Relaxed structures: amorphous SiO2/HfO2 with an oxide layer of 75% Be and 25% Mo

Each slab has the added oxide between SiO2 below and HfO2 above. Learned potentials melted, quenched and relaxed it. DFT then relaxed only its middle, for up to 12 steps.

A slab (Be6Hf24Mo2O108Si24), relaxed in r2SCAN:
164
Lattice="10.5 0 0 0 10.5 0 0 0 28" pbc="T T F"
O 7.487 4.775 5.007
O 4.785 4.361 5.116
O 6.222 2.207 5.279
O 9.976 4.324 5.441
O 2.153 3.563 5.476
O 9.567 6.902 5.472
Si 6.265 3.812 5.565
O 1.538 8.068 5.692
O 0.274 1.742 5.766
Si 8.825 5.439 5.77
O 6.051 10.086 5.839
O 8.296 1.01 5.933
O 9.984 9.557 5.861
Si 0.625 3.317 6.011
Si 3.409 4.463 5.999
O 2.889 5.972 6.021
O 4.306 8.141 6.096
Si 10.488 8.053 6.21
Si 6.728 1.001 6.263
Si 9.77 0.587 6.354
Si 2.859 7.511 6.461
Si 5.507 8.925 6.842
O 6.395 3.799 7.186
O 8.242 5.737 7.256
O 6.797 7.999 7.28
O 3.838 4.085 7.533
O 0.604 3.731 7.565
O 6.477 1.127 7.891
O 0.049 7.833 7.862
O 9.853 0.628 7.961
O 2.609 7.785 8.044
Si 7.15 6.618 8.073
Si 5.287 4.387 8.195
O 4.895 9.647 8.161
O 5.663 5.964 8.261
Si 5.399 0.477 8.924
Si 1.284 7.375 8.866
Si 1.01 4.195 9.063
O 1.369 5.778 9.056
O 4.081 1.394 9.173
Si 9.64 0.101 9.458
O 2.281 3.347 9.633
O 7.604 6.955 9.57
O 5.037 3.771 9.662
O 9.102 9.068 9.763
Si 3.764 2.779 9.97
O 10.209 4.041 10.026
O 8.627 1.148 10.128
O 0.603 0.191 10.151
O 6.187 0.221 10.32
O 1.319 8.166 10.283
Si 8.652 7.678 10.546
O 9.74 6.504 10.871
Si 7.388 0.963 11.137
Si 1.03 9.505 11.159
Si 9.788 4.929 11.333
O 6.83 2.396 11.579
O 3.837 2.48 11.56
O 4.963 8.839 11.824
O 8.335 4.519 11.929
O 2.406 10.044 11.866
O 8.082 8.134 11.994
Be 2.806 1.399 12.292
O 10.381 9.319 12.286
O 7.961 0.173 12.447
O 0.447 4.689 12.425
Si 7.174 3.603 12.612
Be 4.208 3.585 12.686
O 5.746 4.467 12.754
O 1.641 2.205 12.85
Si 8.824 9.317 12.853
Mo 3.857 9.252 12.985
O 2.986 4.516 13.093
Si 1.533 3.774 13.237
O 3.89 0.666 13.271
O 2.982 7.653 13.315
O 7.607 2.932 14.009
O 4.524 3.036 14.312
Be 4.089 1.656 14.405
O 8.843 9.159 14.427
O 4.889 9.213 14.591
Be 7.798 1.573 14.662
Hf 5.066 4.905 14.69
O 0.884 3.703 14.77
O 1.671 9.141 14.858
Mo 2.077 7.5 15.066
O 6.747 0.579 15.259
O 9.27 1.185 15.254
O 6.752 5.611 15.323
O 3.608 6.182 15.352
O 0.59 6.582 15.36
Be 9.051 10.097 15.591
O 4.141 0.958 15.748
Si 5.41 10.359 15.652
Hf 10.498 2.525 16.018
O 9.338 3.994 16.909
O 2.474 7.742 16.881
O 5.142 4.501 17.036
O 1.806 2.274 17.078
O 8.767 6.829 17.142
O 9.295 9.703 17.09
O 5.382 7.182 17.184
O 5.13 9.888 17.183
O 1.9 5.035 17.332
Hf 10.468 5.794 17.26
Hf 6.963 5.955 17.261
O 1.503 10.193 17.429
Hf 3.216 0.679 17.521
Hf 3.691 6.099 17.519
Be 10.41 0.08 17.9
O 9.999 1.658 18.037
O 7.016 2.17 18.362
O 0.276 7.265 18.603
Hf 8.79 8.497 18.636
O 3.756 2.2 18.697
Hf 8.764 3.041 18.704
Hf 5.471 3.31 18.681
Hf 2.013 3.539 18.659
Hf 1.83 8.598 18.727
Hf 5.477 8.583 18.73
O 7.097 7.333 18.889
O 7.151 4.641 18.99
O 3.592 7.419 19.036
O 0.096 4.421 19.096
O 3.665 4.69 19.166
O 7.159 9.773 19.189
O 3.529 9.959 19.156
O 0.022 9.767 19.271
O 1.865 3.441 20.809
O 5.367 3.438 20.807
O 8.862 3.44 20.806
O 1.869 8.691 20.813
O 5.363 8.689 20.806
O 8.864 8.689 20.809
O 1.865 0.719 21.005
O 5.363 0.717 21.006
O 8.864 0.716 21.003
O 1.865 5.969 21.003
O 5.365 5.967 21.001
O 8.865 5.968 21.003
Hf 0.114 4.856 21.291
Hf 3.615 4.855 21.289
Hf 7.114 4.855 21.29
Hf 0.114 10.106 21.294
Hf 3.614 10.104 21.295
Hf 7.112 10.105 21.291
Hf 1.864 2.192 22.393
Hf 5.364 2.192 22.394
Hf 8.863 2.192 22.391
Hf 1.866 7.44 22.395
Hf 5.365 7.441 22.391
Hf 8.865 7.441 22.394
O 0.114 1.047 22.818
O 3.612 1.045 22.82
O 7.114 1.046 22.816
O 0.111 3.488 22.764
O 3.615 3.487 22.765
O 7.114 3.489 22.767
O 0.116 6.295 22.818
O 3.616 6.294 22.816
O 7.115 6.296 22.815
O 0.113 8.737 22.769
O 3.618 8.736 22.771
O 7.112 8.738 22.766

A slab (Be6Hf24Mo2O108Si24), relaxed in r2SCAN:
164
Lattice="10.5 0 0 0 10.5 0 0 0 28" pbc="T T F"
O 8.751 1.072 5.039
O 0.899 1.515 5.156
O 9.747 3.645 5.247
O 7.981 8.925 5.317
O 6.188 0.344 5.517
O 9.071 6.394 5.523
O 3.649 1.097 5.571
Si 9.928 2.061 5.627
Si 7.746 10.481 5.756
O 7.373 4.471 5.895
Si 8.949 4.845 6.028
Si 2.13 1.106 6.154
Si 8.864 7.868 6.198
O 10.311 8.581 6.277
Si 5.07 1.144 6.369
O 5.533 2.681 6.535
O 1.906 10.106 6.731
Si 6.373 3.944 7.046
O 9.815 1.931 7.256
O 2.064 2.247 7.288
O 8.029 0.079 7.362
O 5.334 5.141 7.387
Si 0.784 9.171 7.414
O 9.45 4.824 7.585
O 8.181 7.773 7.683
O 4.922 0.519 7.869
O 1.421 7.861 8.1
Si 9.256 0.728 8.195
O 7.304 3.575 8.34
O 10.433 10.126 8.426
O 3.167 4.187 8.536
Si 4.35 5.271 8.655
O 3.718 6.763 8.735
Si 2.384 2.801 8.751
Si 8.501 4.537 8.864
Si 2.132 6.96 9.18
Si 8.061 7.455 9.276
Si 4.293 0.59 9.419
O 7.806 5.864 9.359
O 3.508 2.003 9.553
O 1.091 3.012 9.631
O 1.22 5.676 9.603
O 3.097 10.047 9.725
O 9.016 1.09 9.752
O 5.225 5.37 10.046
O 6.626 7.85 9.966
O 9.44 4.133 10.089
O 9.339 7.932 10.075
Si 0.527 4.365 10.299
Be 1.858 9.621 10.436
O 1.993 7.932 10.534
O 5.437 0.664 10.588
Si 5.716 6.762 10.79
O 0.401 9.866 11.045
Si 9.691 0.527 11.152
O 4.466 7.687 11.218
Be 10.321 8.218 11.181
Si 3.012 7.557 11.827
O 8.432 10.166 11.819
O 0.732 4.292 11.889
O 10.117 1.744 12.073
O 6.345 6.313 12.21
O 2.587 6.148 12.362
Hf 5.917 1.155 12.461
O 0.012 7.325 12.451
Be 10.45 3.107 12.644
O 2.741 8.788 12.81
O 7.176 2.461 13.142
O 4.244 1.944 13.206
Si 8.034 9.551 13.271
O 8.004 7.88 13.434
Hf 1.005 5.668 13.562
O 6.573 10.129 13.556
Si 6.836 6.646 13.705
Be 9.577 7.452 13.657
O 9.967 3.886 13.898
O 2.427 4.254 14.114
O 7.611 5.367 14.213
O 9.372 9.739 14.178
O 1.091 1.609 14.362
Si 2.683 8.625 14.434
Mo 3.778 3.179 14.5
Hf 8.138 3.522 14.559
O 5.245 3.965 14.823
O 10.105 6.577 14.752
O 5.755 7.207 14.752
O 1.439 9.584 14.808
O 4.125 9.176 14.931
Mo 0.129 0.408 15.049
O 2.27 7.133 14.96
O 9.169 1.544 15.411
Si 5.203 8.307 15.849
O 3.266 2.294 15.929
Be 9.997 6.375 16.282
O 7.873 3.591 16.593
O 6.436 9.013 16.596
O 0.64 5.318 16.848
O 0.511 0.16 16.879
O 3.521 5.214 16.859
O 8.501 6.319 16.985
O 4.124 7.854 17.016
Hf 2.23 6.733 17.162
O 4.166 0.428 17.318
O 7.041 0.998 17.262
O 0.418 2.6 17.34
O 0.2 7.678 17.275
Hf 2.177 1.625 17.54
Hf 8.955 1.931 17.503
Si 5.517 1.296 17.774
O 5.173 2.832 17.971
Be 9.346 7.107 18.107
Hf 7.752 4.907 18.233
Hf 4.094 4.457 18.531
Hf 7.24 9.464 18.497
Hf 0.56 4.28 18.573
O 2.215 8.35 18.573
Hf 0.365 9.338 18.582
O 2.418 3.142 18.719
Hf 4.03 9.272 18.657
O 9.07 3.406 18.814
O 8.961 8.463 18.756
O 9.255 0.466 18.907
O 5.872 5.416 18.893
O 2.111 0.316 19.026
O 2.219 5.683 19.025
O 5.697 0.415 19.145
O 9.46 5.838 19.099
O 5.747 8.383 19.089
O 0.497 4.511 20.704
O 3.989 4.503 20.702
O 7.49 4.505 20.699
O 0.49 9.76 20.699
O 3.991 9.755 20.697
O 7.495 9.754 20.698
O 0.492 1.788 20.89
O 3.992 1.781 20.894
O 7.494 1.781 20.893
O 0.494 7.037 20.893
O 3.992 7.03 20.896
O 7.494 7.031 20.894
Hf 2.24 0.67 21.18
Hf 5.742 0.668 21.181
Hf 9.244 0.668 21.183
Hf 2.242 5.918 21.188
Hf 5.742 5.917 21.185
Hf 9.244 5.92 21.184
Hf 0.493 3.254 22.285
Hf 3.992 3.253 22.285
Hf 7.493 3.252 22.283
Hf 0.493 8.506 22.283
Hf 3.993 8.504 22.282
Hf 7.494 8.504 22.282
O 2.241 2.104 22.709
O 5.743 2.104 22.707
O 9.245 2.105 22.711
O 2.243 4.547 22.664
O 5.741 4.545 22.657
O 9.24 4.546 22.655
O 2.243 7.358 22.712
O 5.743 7.355 22.708
O 9.244 7.355 22.71
O 2.241 9.799 22.652
O 5.742 9.796 22.654
O 9.241 9.797 22.658

A slab (Be6Hf24Mo2O108Si24), relaxed in r2SCAN:
164
Lattice="10.5 0 0 0 10.5 0 0 0 29" pbc="T T F"
O 8.5 3.417 5.255
O 6.526 1.433 5.773
Si 7.221 2.867 6.174
O 3.839 0.305 6.343
O 5.876 3.805 6.387
Si 9.366 3.855 6.644
Si 5.399 0.698 6.739
O 9.153 5.465 6.796
O 0.466 3.497 6.864
O 6.089 9.77 7.007
O 1.533 9.385 7.194
Si 2.679 0.043 7.49
O 8.234 2.994 7.526
O 3.312 3.668 7.487
O 7.688 7.738 7.585
O 1.906 1.447 7.722
Si 4.943 3.433 7.698
Si 1.785 3.06 7.789
O 5.182 1.82 7.929
Si 8.811 6.591 7.917
O 10.291 7.312 8.11
Si 6.584 8.789 8.174
Si 1.046 8.331 8.373
O 2.461 7.602 8.816
O 5.242 8.067 8.797
O 3.459 9.999 8.836
O 5.672 4.279 8.877
O 8.081 5.749 9.115
O 7.314 9.8 9.223
O 1.367 3.552 9.286
Si 3.756 8.474 9.368
O 0.505 9.265 9.587
Si 7.023 4.656 9.729
O 7.719 3.237 10.052
Si 0.939 3.483 10.799
Si 7.649 9.921 10.809
O 10.048 2.714 11.008
O 3.699 8.483 10.96
Si 10.473 8.741 11.067
O 8.899 8.976 11.115
O 8.073 0.934 11.205
Si 8.45 2.488 11.239
O 6.653 5.223 11.181
O 0.19 7.145 11.171
O 1.163 4.883 11.507
O 4.31 5.988 11.542
O 1.968 2.538 11.73
O 6.435 9.378 11.713
O 4.687 3.459 11.881
Si 5.376 4.903 12.131
Si 3.792 7.375 12.135
Si 0.961 6.282 12.303
Be 3.402 3.076 12.412
O 0.622 9.346 12.422
O 8.095 3.125 12.717
O 2.329 7.036 12.69
Si 5.968 9.088 13.246
Si 1.328 2.436 13.301
O 4.788 7.952 13.258
O 1.107 0.94 13.623
O 0.039 3.307 13.642
O 5.73 5.109 13.666
O 0.241 6.025 13.696
O 5.182 10.473 13.672
O 2.705 3.137 13.868
Si 1.048 9.854 13.906
O 7.111 8.712 14.268
Mo 8.821 3.252 14.455
O 2.423 9.359 14.488
Be 5.627 4.426 14.971
O 8.944 1.711 15.08
O 10.42 9.656 15.077
Si 4.984 0.238 15.239
O 6.822 3.369 15.321
Be 8.053 8.331 15.374
Be 3.145 8.421 15.437
O 4.015 1.579 15.476
O 9.108 7.235 15.489
Hf 0.249 6.341 15.649
O 9.278 4.468 15.715
O 2.446 7.018 15.705
O 6.394 0.806 15.816
Mo 2.8 2.886 15.936
O 1.407 1.969 15.971
O 4.404 4.561 15.973
O 1.808 4.568 16.092
O 4.485 9.42 16.052
Be 3.08 5.688 16.237
Si 6.721 2.217 16.519
Si 9.965 9.565 16.634
O 8.393 9.301 16.674
O 0.303 8.333 17.421
O 7.984 2.385 17.521
O 10.499 0.271 17.613
O 5.588 2.518 17.639
O 10.351 5.749 17.718
O 3.059 3.068 17.802
O 6.801 5.147 17.94
O 3.218 5.634 17.91
O 6.431 8.038 17.899
O 3.288 0.404 17.989
O 10.414 3.197 18.089
Hf 8.7 4.353 18.125
O 3.179 8.37 18.063
Be 7.638 9.14 18.094
Hf 4.937 4.439 18.179
Hf 4.957 9.618 18.303
O 6.79 10.447 18.296
Hf 1.453 4.505 18.381
Hf 1.683 9.767 18.382
Hf 10.199 7.21 19.334
Hf 6.811 6.869 19.428
Hf 6.892 1.597 19.457
Hf 10.188 1.713 19.479
Hf 3.337 1.798 19.525
Hf 3.272 7.034 19.508
O 8.476 8.411 19.477
O 5.004 5.928 19.631
O 8.647 5.879 19.563
O 1.423 6.019 19.707
O 1.479 0.732 19.756
O 4.997 0.681 19.804
O 8.605 0.697 19.876
O 4.819 3.311 19.883
O 8.422 3.26 19.855
O 1.353 8.527 19.922
O 1.641 3.282 19.953
O 4.911 8.452 19.96
O 3.221 2.114 21.561
O 6.718 2.118 21.564
O 10.224 2.122 21.56
O 3.223 7.366 21.552
O 6.722 7.37 21.557
O 10.222 7.371 21.561
O 3.222 4.64 21.748
O 6.724 9.897 21.75
O 10.224 9.898 21.747
O 6.723 4.644 21.751
O 10.221 4.649 21.758
O 3.224 9.893 21.755
Hf 1.469 3.53 22.043
Hf 4.972 3.525 22.042
Hf 8.473 3.532 22.045
Hf 1.472 8.78 22.039
Hf 4.974 8.779 22.039
Hf 8.474 8.781 22.039
Hf 3.223 0.863 23.145
Hf 6.723 0.863 23.145
Hf 10.224 0.865 23.141
Hf 3.223 6.113 23.136
Hf 6.723 6.116 23.14
Hf 10.223 6.119 23.146
O 1.469 2.157 23.517
O 4.968 2.158 23.521
O 8.475 2.157 23.515
O 1.475 7.409 23.512
O 4.972 7.408 23.511
O 8.472 7.41 23.513
O 1.475 4.967 23.569
O 4.973 4.967 23.563
O 8.47 4.968 23.574
O 1.471 10.215 23.568
O 4.976 10.216 23.567
O 8.474 10.215 23.567

A slab (Be6Hf24Mo2O108Si24), relaxed in r2SCAN:
164
Lattice="10.5 0 0 0 10.5 0 0 0 28" pbc="T T F"
O 1.021 2.878 5.147
O 8.848 3.365 5.127
O 9.662 0.844 5.277
O 3.728 3.622 5.312
O 1.872 5.429 5.333
O 8.934 8.699 5.274
O 8.555 5.945 5.356
O 5.6 1.878 5.615
O 6.349 4.383 5.608
Si 10.038 2.383 5.666
Si 2.183 3.877 5.742
Si 7.954 4.515 5.873
O 3.03 7.819 5.961
Si 8.817 10.15 6.009
Si 5.149 3.364 6.06
Si 9.135 7.288 6.075
O 4.617 9.996 6.129
O 7.244 10.468 6.125
Si 1.817 6.752 6.289
O 0.26 7.228 6.253
Si 5.798 0.552 6.505
Si 4.233 8.568 6.795
O 5.679 7.827 6.991
O 10.024 2.492 7.294
O 2.139 3.711 7.363
O 8.223 7.359 7.434
O 8.171 4.303 7.488
O 9.385 9.998 7.51
O 4.959 3.397 7.688
O 2.187 6.271 7.8
O 5.723 0.973 8.087
Si 9.48 3.697 8.236
Si 6.803 7.678 8.16
O 0.044 4.913 8.339
O 3.749 8.803 8.31
O 1.15 9.013 8.307
Si 1.66 4.864 8.395
Si 10.202 9.527 8.791
Si 5.437 2.458 8.89
O 6.645 6.276 9.07
O 6.799 8.962 9.113
O 8.899 2.592 9.301
Si 2.469 8.815 9.272
O 10.379 0.421 9.706
O 6.317 3.593 9.755
O 2.345 4.648 9.813
O 9.294 8.611 9.788
O 4.287 2.016 9.951
Si 6.98 5.07 10.139
Si 9.196 1.369 10.316
O 2.462 7.539 10.268
Si 7.848 9.181 10.338
O 2.466 10.044 10.327
O 8.566 4.738 10.466
O 7.978 0.288 10.602
Si 2.008 4.552 11.391
Si 3.958 2.169 11.509
O 0.434 4.351 11.483
O 6.503 5.72 11.578
O 7.325 8.32 11.591
O 9.389 2.273 11.659
Si 9.38 3.927 11.699
Si 2.072 7.408 11.848
O 2.834 3.259 11.894
Si 2.4 10.18 11.932
O 0.557 7.769 12.121
O 3.502 0.803 12.242
O 2.479 5.883 12.204
O 5.333 2.607 12.29
Si 6.863 7.017 12.498
O 0.979 10.401 12.633
O 2.908 8.701 12.665
Be 0.139 9.072 12.765
O 8.869 4.436 13.099
O 5.629 7.351 13.445
O 8.193 6.91 13.529
Be 9.248 5.741 13.724
O 9.615 9.188 13.865
Mo 5.176 2.971 14.097
Be 8.415 8.351 14.233
O 4.219 4.389 14.319
Be 3.019 9.169 14.386
O 0.095 5.871 14.526
O 4.313 1.649 14.834
O 6.707 3.069 14.899
O 4.402 9.492 14.928
O 7.376 8.853 15.217
O 1.828 9.349 15.326
Hf 10.371 10.475 15.281
Hf 5.625 7.804 15.411
O 2.665 6.086 15.501
O 8.671 0.946 15.573
Be 4.659 0.345 15.767
Be 4.076 5.168 15.811
O 5.47 5.903 16.01
Mo 0.992 5.937 16.076
O 6.09 0.523 16.598
O 0.911 1.159 16.614
Hf 7.568 2.297 16.716
O 8.326 4.067 16.849
O 1.051 4.322 16.766
O 9.692 6.717 16.754
O 9.791 9.399 16.8
O 3.715 4.007 16.902
O 4.251 8.044 17.021
O 3.546 0.632 17.057
Hf 7.705 9.729 17.198
O 6.945 7.738 17.29
Hf 2.59 9.158 17.326
Hf 2.248 2.53 17.438
O 1.47 7.32 17.429
Hf 7.926 5.861 17.47
O 8.528 1.208 18.115
O 6.1 2.609 18.167
Hf 10.421 0.648 18.546
Hf 5.035 0.734 18.545
Hf 10.236 7.845 18.499
Hf 4.846 4.304 18.589
O 6.332 5.697 18.706
Hf 5.3 7.624 18.687
O 1.112 9.509 18.686
O 6.279 9.634 18.732
O 0.995 2.277 18.875
O 3.665 2.475 19.018
O 8.934 9.339 19.021
O 3.853 6.049 19.054
O 8.995 6.242 19.068
O 3.763 9.466 19.052
O 4.883 0.736 20.7
O 10.131 0.733 20.68
O 4.881 4.234 20.699
O 10.131 4.228 20.684
O 4.884 7.73 20.698
O 10.131 7.734 20.682
O 2.355 0.732 20.887
O 7.602 0.729 20.883
O 2.357 4.228 20.889
O 7.602 4.231 20.877
O 2.358 7.733 20.888
O 7.603 7.729 20.874
Hf 3.473 2.48 21.185
Hf 8.72 2.481 21.162
Hf 3.474 5.981 21.182
Hf 8.722 5.98 21.162
Hf 3.472 9.483 21.181
Hf 8.72 9.479 21.161
Hf 0.879 0.73 22.27
Hf 6.138 0.728 22.281
Hf 0.883 4.227 22.272
Hf 6.139 4.229 22.278
Hf 0.882 7.731 22.269
Hf 6.14 7.727 22.277
O 10.088 2.479 22.637
O 10.089 5.981 22.636
O 10.087 9.485 22.635
O 2.03 2.477 22.706
O 4.844 2.484 22.658
O 7.287 2.481 22.695
O 2.029 5.98 22.698
O 4.843 5.981 22.658
O 7.287 5.98 22.693
O 2.028 9.48 22.702
O 4.843 9.483 22.653
O 7.286 9.474 22.695

A slab (Be6Hf24Mo2O108Si24), relaxed in r2SCAN:
164
Lattice="10.5 0 0 0 10.5 0 0 0 29" pbc="T T F"
O 0.058 4.29 5.401
O 0.013 8.662 5.393
O 9.067 2.102 5.51
O 8.322 10.027 5.472
O 1.52 6.485 5.644
O 8.272 7.332 5.667
O 2.578 8.879 5.733
O 6.614 1.457 5.791
O 2.605 4.09 5.766
O 8.034 4.657 5.864
Si 9.034 8.709 6.043
Si 8.101 0.973 6.146
Si 9.26 3.594 6.07
Si 1.323 4.971 6.141
Si 1.286 8.006 6.122
O 4.821 10.1 6.157
O 4.25 2.17 6.25
O 4.728 7.453 6.287
Si 5.319 1.043 6.646
O 4.949 4.838 6.589
Si 3.943 8.838 6.583
Si 3.852 3.66 6.679
Si 8.076 6.075 6.67
Si 5.199 6.271 7.293
O 6.773 6.34 7.554
O 9.481 3.463 7.687
O 1.049 8.034 7.734
O 9.126 8.83 7.667
O 8.233 0.871 7.769
O 1.112 4.947 7.769
O 9.29 6.03 7.752
O 5.707 0.946 8.237
O 3.523 3.583 8.239
O 3.565 8.89 8.162
Si 10.117 4.784 8.391
O 4.507 6.543 8.741
Si 10.39 8.672 8.67
Si 7.152 0.854 8.988
O 1.491 1.993 9.016
O 0.336 10.115 9.263
Si 3.891 7.871 9.384
Si 2.695 3.038 9.479
O 7.431 2.154 9.938
O 9.977 7.745 9.919
Si 0.749 0.959 10.045
O 9.969 4.73 9.967
O 7.32 10.105 10.041
O 2.506 7.818 10.225
O 2.157 4.287 10.363
O 3.71 2.297 10.479
O 5.074 8.111 10.475
O 9.924 1.648 10.68
O 4.305 10.412 10.913
Si 8.468 2.127 11.189
O 1.792 0.687 11.262
Si 3.378 1.087 11.498
Si 9.811 7.784 11.525
Si 9.659 4.76 11.552
Si 4.776 9.106 11.706
Si 7.533 9.947 11.663
Si 2.264 7.724 11.833
O 8.541 3.61 11.851
Si 2.017 4.637 11.928
O 9.295 6.293 11.964
O 8.722 8.899 11.97
O 7.923 0.956 12.243
O 2.317 6.176 12.203
O 0.748 8.21 12.172
O 0.486 4.313 12.359
O 6.2 9.405 12.439
O 3.497 8.529 12.563
O 3.032 3.846 12.898
O 3.779 1.316 13.011
Be 3.221 2.469 13.794
Be 3.755 4.542 14.054
O 1.705 2.135 14.248
O 4.098 5.945 14.234
Be 7.879 1.32 14.597
O 9.44 1.83 14.648
O 6.89 2.433 14.887
O 3.965 3.343 15.082
O 10.39 6.572 15.195
O 7.785 10.358 15.181
Mo 0.525 1.789 15.444
O 0.609 -0.001 15.501
Be 7.107 8.941 15.474
O 0.183 3.858 15.738
O 5.876 8.062 15.771
Hf 4.421 6.641 15.931
Hf 5.896 3.422 16.114
O 6.256 5.423 16.058
O 8.275 8.221 16.282
Mo 10.304 5.421 16.416
O 2.643 7.243 16.55
Hf 9.356 9.914 16.5
Be 3.331 3.215 16.639
O 1.954 2.392 16.955
O 10.062 1.396 17.329
O 4.532 2.284 17.289
O 3.887 4.819 17.268
O 8.705 5.353 17.305
Hf 7.058 6.877 17.323
O 0.147 8.77 17.601
O 7.101 2.888 17.817
O 0.709 5.856 17.956
O 5.29 7.536 18.235
Hf 1.857 7.823 18.183
O 3.104 9.38 18.325
O 8.485 10.355 18.355
O 6.297 5.447 18.656
Hf 1.144 1.878 18.75
Hf 8.626 2.029 18.765
Be 6.775 4.046 18.911
O 8.474 7.365 18.856
O 10.198 3.307 18.951
Hf 4.634 1.843 19.164
Hf 4.255 5.336 19.2
Hf 9.515 5.708 19.437
Hf 4.598 8.968 19.414
Hf 9.689 9.047 19.432
O 5.722 0.233 19.546
O 0.582 0.031 19.661
O 2.856 1.279 19.715
O 5.434 3.545 19.783
O 2.714 4.027 19.817
O 3.107 6.997 19.795
O 0.417 7.422 19.931
O 7.968 4.041 19.968
O 8.48 1.434 20.729
O 0.63 2.035 21.048
O 0.285 5.197 21.107
O 3.528 9.505 21.078
O 8.586 6.315 21.196
O 5.17 5.529 21.312
O 8.758 9.146 21.252
O 6.074 8.903 21.393
Hf 1.963 0.352 21.593
Hf 1.677 3.698 21.558
Hf 6.661 4.01 21.579
Hf 7.103 0.249 21.661
O 5.966 2.088 21.733
Hf 1.569 6.959 21.815
O 1.111 8.928 21.93
O 2.99 2.248 22.085
Hf 7.241 7.432 22.341
Hf 9.661 1.934 22.503
O 8.294 3.429 22.625
O 2.605 5.154 22.564
Hf 9.449 5.242 22.721
Hf 4.449 9.069 22.796
O 7.171 5.505 23.027
O 3.152 7.482 23.022
Hf 9.834 9.212 22.962
O 0.481 0.484 23.114
O 0.257 3.622 23.146
Hf 4.459 5.742 23.127
O 8.483 0.39 23.169
Hf 4.576 1.839 23.166
O 0.032 6.902 23.207
O 3.254 0.131 23.326
O 5.767 0.149 23.287
O 4.907 3.789 23.641
O 5.538 7.455 23.56
O 8.3 8.19 23.733

A slab (Be6Hf24Mo2O108Si24), relaxed in r2SCAN:
164
Lattice="10.5 0 0 0 10.5 0 0 0 28" pbc="T T F"
O 4.976 3.59 5.168
O 7.311 4.863 5.219
O 5.118 6.359 5.228
O 6.064 8.851 5.28
O 5.819 0.955 5.369
O 8.28 0.032 5.5
O 0.345 1.408 5.546
O 8.697 2.614 5.474
O 3.318 1.573 5.646
Si 5.746 4.946 5.684
Si 4.845 2.131 5.92
O 3.46 8.271 5.883
Si 6.719 10.214 5.905
Si 9.296 1.217 6.05
Si 8.514 4.124 6.032
O 9.864 5.05 5.977
Si 5.002 7.804 5.958
Si 1.825 1.175 6.224
O 1.703 10.051 6.229
O 1.164 7.209 6.435
Si 2.095 8.552 6.71
Si 0.31 5.913 7.009
O 5.679 4.941 7.317
O 5.481 2.404 7.43
O 1.847 2.175 7.512
O 7.958 3.794 7.528
O 6.62 9.999 7.542
O 5.318 7.782 7.558
O 9.252 0.925 7.679
O 1.253 4.799 7.741
Si 6.4 3.652 8.001
O 9.771 6.56 8.034
O 2.117 8.838 8.308
Si 1.799 3.466 8.49
Si 5.643 9.071 8.491
O 8.858 8.914 8.708
O 4.357 10.012 8.809
Si 8.883 0.02 8.923
O 3.117 3.959 9.261
Si 9.554 7.521 9.338
Si 2.915 9.666 9.418
O 0.777 2.805 9.628
O 6.326 3.545 9.594
O 2.13 0.534 9.664
O 7.796 0.732 9.937
O 6.272 8.677 9.901
O 0.436 7.895 10.068
O 10.066 0.346 10.235
Si 0.993 1.386 10.414
O 8.641 6.804 10.443
O 2.947 8.639 10.647
Si 3.186 4.787 10.682
O 2.215 6.076 10.656
O 4.736 5.276 10.799
Si 5.986 4.253 11.002
Si 1.744 7.587 10.982
Si 8.636 0.36 11.317
Si 6.48 8.814 11.528
O 7.329 4.892 11.568
O 8.022 9.442 11.709
O 1.289 1.532 11.932
O 2.831 3.785 11.882
Si 7.947 6.363 11.864
O 6.649 7.316 12.09
O 5.452 3.22 12.163
O 5.369 9.634 12.278
O 1.408 7.871 12.503
O 9.1 1.181 12.582
Be 1.856 2.763 12.643
O 8.811 6.322 13.204
Be 4.496 9.993 13.447
O 0.707 3.446 13.527
Mo 4.307 3.581 13.62
O 2.894 9.889 13.613
O 0.179 9.782 13.746
Si 1.571 8.912 13.754
O 3.104 2.275 13.868
Si 9.542 0.423 14.022
O 3.569 5.144 14.006
O 4.834 0.477 14.641
O 8.177 10.413 14.638
Be 3.136 0.662 14.697
O 5.483 3.506 14.885
O 1.71 7.877 14.981
O 10.229 1.475 15.051
O 9.058 4.147 15.099
Mo 0.126 3.379 15.18
Hf 8.361 6.212 15.202
O 7.575 7.993 15.463
Hf 2.914 6.402 15.609
O 4.523 7.449 15.584
O 2.172 0.689 15.85
Be 8.24 9.429 15.824
O 1.314 4.487 15.875
O 6.765 5.722 16.342
Hf 5.8 0.783 16.361
O 9.564 6.263 16.72
O 7.212 2.327 16.824
O 4.171 5.192 16.849
O 9.564 9.654 16.813
Hf 5.99 7.931 16.867
O 7.073 9.775 16.948
O 4.624 2.324 16.969
O 4.67 9.64 16.997
Hf 0.747 0.39 17.129
Hf 5.986 4.009 17.144
O 0.028 2.58 17.221
O 2.003 6.619 17.524
O 1.614 9.091 17.832
Be 0.934 7.715 17.974
Be 0.717 3.717 18.129
O 7.493 7.647 18.433
O 2.221 0.868 18.533
Hf 8.62 2.415 18.478
O 7.576 4.263 18.468
Hf 8.764 6.031 18.513
Hf 3.514 2.329 18.625
O 2.191 3.925 18.558
Hf 3.382 5.66 18.592
Hf 3.463 9.579 18.551
Hf 8.497 9.636 18.568
O 4.496 7.605 18.772
O 7.553 0.819 18.93
O 10.042 0.633 18.956
O 4.868 4.105 19.002
O 10.08 4.258 19.018
O 10.227 7.55 18.988
O 4.715 0.675 19.093
O 3.658 2.416 20.666
O 8.909 2.412 20.665
O 3.66 5.909 20.66
O 8.908 5.914 20.66
O 3.658 9.425 20.658
O 8.906 9.424 20.657
O 0.933 2.414 20.864
O 6.184 2.411 20.854
O 0.93 5.911 20.858
O 6.182 5.907 20.861
O 0.931 9.415 20.854
O 6.18 9.41 20.858
Hf 5.064 0.661 21.146
Hf 10.315 0.664 21.149
Hf 5.071 7.659 21.148
Hf 10.318 7.664 21.145
Hf 5.065 4.157 21.151
Hf 10.317 4.161 21.152
Hf 7.648 2.408 22.247
Hf 2.403 5.911 22.243
Hf 7.653 5.908 22.246
Hf 2.402 9.416 22.242
Hf 7.653 9.413 22.243
Hf 2.401 2.412 22.252
O 3.691 0.664 22.62
O 8.94 0.66 22.621
O 3.693 4.163 22.624
O 8.94 4.163 22.62
O 3.695 7.665 22.613
O 8.945 7.665 22.614
O 1.249 0.661 22.675
O 6.497 0.661 22.672
O 1.252 4.165 22.678
O 6.501 4.157 22.676
O 1.256 7.664 22.666
O 6.506 7.659 22.672
